Relaxed structures: V(110) on YF3(001) (β-YF3 structure)

The metal film is strained to fit the substrate, and the learned potential PET-MAD placed it. DFT then relaxed the substrate's upper half and the film's two nearest planes, with the rest of the film rigid.

The substrate's slab alone (48 F and 16 Y atoms), relaxed in r2SCAN+rVV10:
64
Lattice="6.3644 0 0 0 13.6768 0 0 0 27.7319" pbc="T T F"
F 2.522 0.232 5.5
F 2.521 3.185 5.501
F 2.522 7.071 5.5
F 2.521 10.023 5.501
F 0.271 5.128 6.167
F 0.271 11.967 6.167
Y 3.981 1.709 6.3
Y 3.981 8.547 6.3
Y 2.377 5.128 6.665
Y 2.377 11.966 6.665
F 6.081 1.709 6.825
F 6.081 8.548 6.825
F 4.338 3.858 6.897
F 4.338 6.398 6.897
F 4.338 10.697 6.897
F 4.338 13.237 6.897
F 1.156 3.779 8.04
F 1.156 6.478 8.039
F 1.156 10.618 8.04
F 1.156 13.316 8.039
F 3.018 1.71 8.199
Y 5.627 5.129 8.245
F 3.018 8.548 8.199
Y 5.627 11.967 8.245
Y 0.832 1.71 8.853
Y 0.832 8.548 8.853
F 3.321 5.129 8.955
F 3.321 11.967 8.955
F 5.308 0.432 9.094
F 5.308 2.987 9.094
F 5.308 7.271 9.094
F 5.308 9.825 9.094
F 2.146 0.429 10.251
F 2.146 2.99 10.251
F 2.146 7.268 10.251
F 2.146 9.828 10.251
F 0.238 5.129 10.382
F 0.238 11.968 10.382
Y 3.988 1.71 10.508
Y 3.988 8.548 10.508
F 6.201 1.709 11.141
Y 2.464 5.129 11.101
F 6.201 8.548 11.141
Y 2.464 11.967 11.101
F 4.366 3.786 11.297
F 4.366 6.471 11.297
F 4.366 10.625 11.297
F 4.366 13.31 11.297
F 2.905 1.709 12.525
F 1.178 3.856 12.461
F 1.178 6.401 12.461
F 2.905 8.548 12.525
F 1.178 10.694 12.461
F 1.178 13.24 12.461
Y 5.582 5.128 12.679
Y 5.582 11.967 12.679
Y 0.797 1.709 13.042
Y 0.797 8.548 13.042
F 3.479 5.129 13.181
F 3.479 11.967 13.181
F 5.708 0.233 13.842
F 5.707 3.185 13.842
F 5.708 7.071 13.842
F 5.707 10.024 13.842

The strained film alone (56 V atoms), relaxed in r2SCAN+rVV10:
56
Lattice="6.3644 0 0 0 13.6768 0 0 0 27.7319" pbc="T T F"
V 0.409 0.235 16.142
V 4.501 1.212 16.142
V 2.228 2.189 16.142
V 6.319 3.166 16.142
V 4.046 4.143 16.142
V 1.773 5.12 16.142
V 5.865 6.097 16.142
V 3.592 7.073 16.142
V 1.319 8.05 16.142
V 5.41 9.027 16.142
V 3.137 10.004 16.142
V 0.864 10.981 16.142
V 4.955 11.958 16.142
V 2.682 12.935 16.142
V 2.453 0.723 18.15
V 0.18 1.7 18.15
V 4.272 2.677 18.15
V 1.999 3.654 18.15
V 6.09 4.63 18.15
V 3.817 5.607 18.15
V 1.544 6.584 18.15
V 5.636 7.561 18.15
V 3.363 8.538 18.15
V 1.09 9.515 18.15
V 5.181 10.492 18.15
V 2.908 11.469 18.15
V 0.635 12.446 18.15
V 4.726 13.423 18.15
V 0.407 0.234 20.256
V 4.499 1.211 20.256
V 2.226 2.188 20.256
V 6.317 3.165 20.256
V 4.044 4.142 20.256
V 1.771 5.119 20.256
V 5.863 6.096 20.256
V 3.59 7.073 20.256
V 1.317 8.05 20.256
V 5.408 9.027 20.256
V 3.135 10.004 20.256
V 0.862 10.98 20.256
V 4.954 11.957 20.256
V 2.68 12.934 20.256
V 2.453 0.723 22.361
V 0.18 1.7 22.361
V 4.272 2.677 22.361
V 1.999 3.654 22.361
V 6.09 4.63 22.361
V 3.817 5.607 22.361
V 1.544 6.584 22.361
V 5.635 7.561 22.361
V 3.362 8.538 22.361
V 1.089 9.515 22.361
V 5.181 10.492 22.361
V 2.908 11.469 22.361
V 0.635 12.446 22.361
V 4.726 13.423 22.361
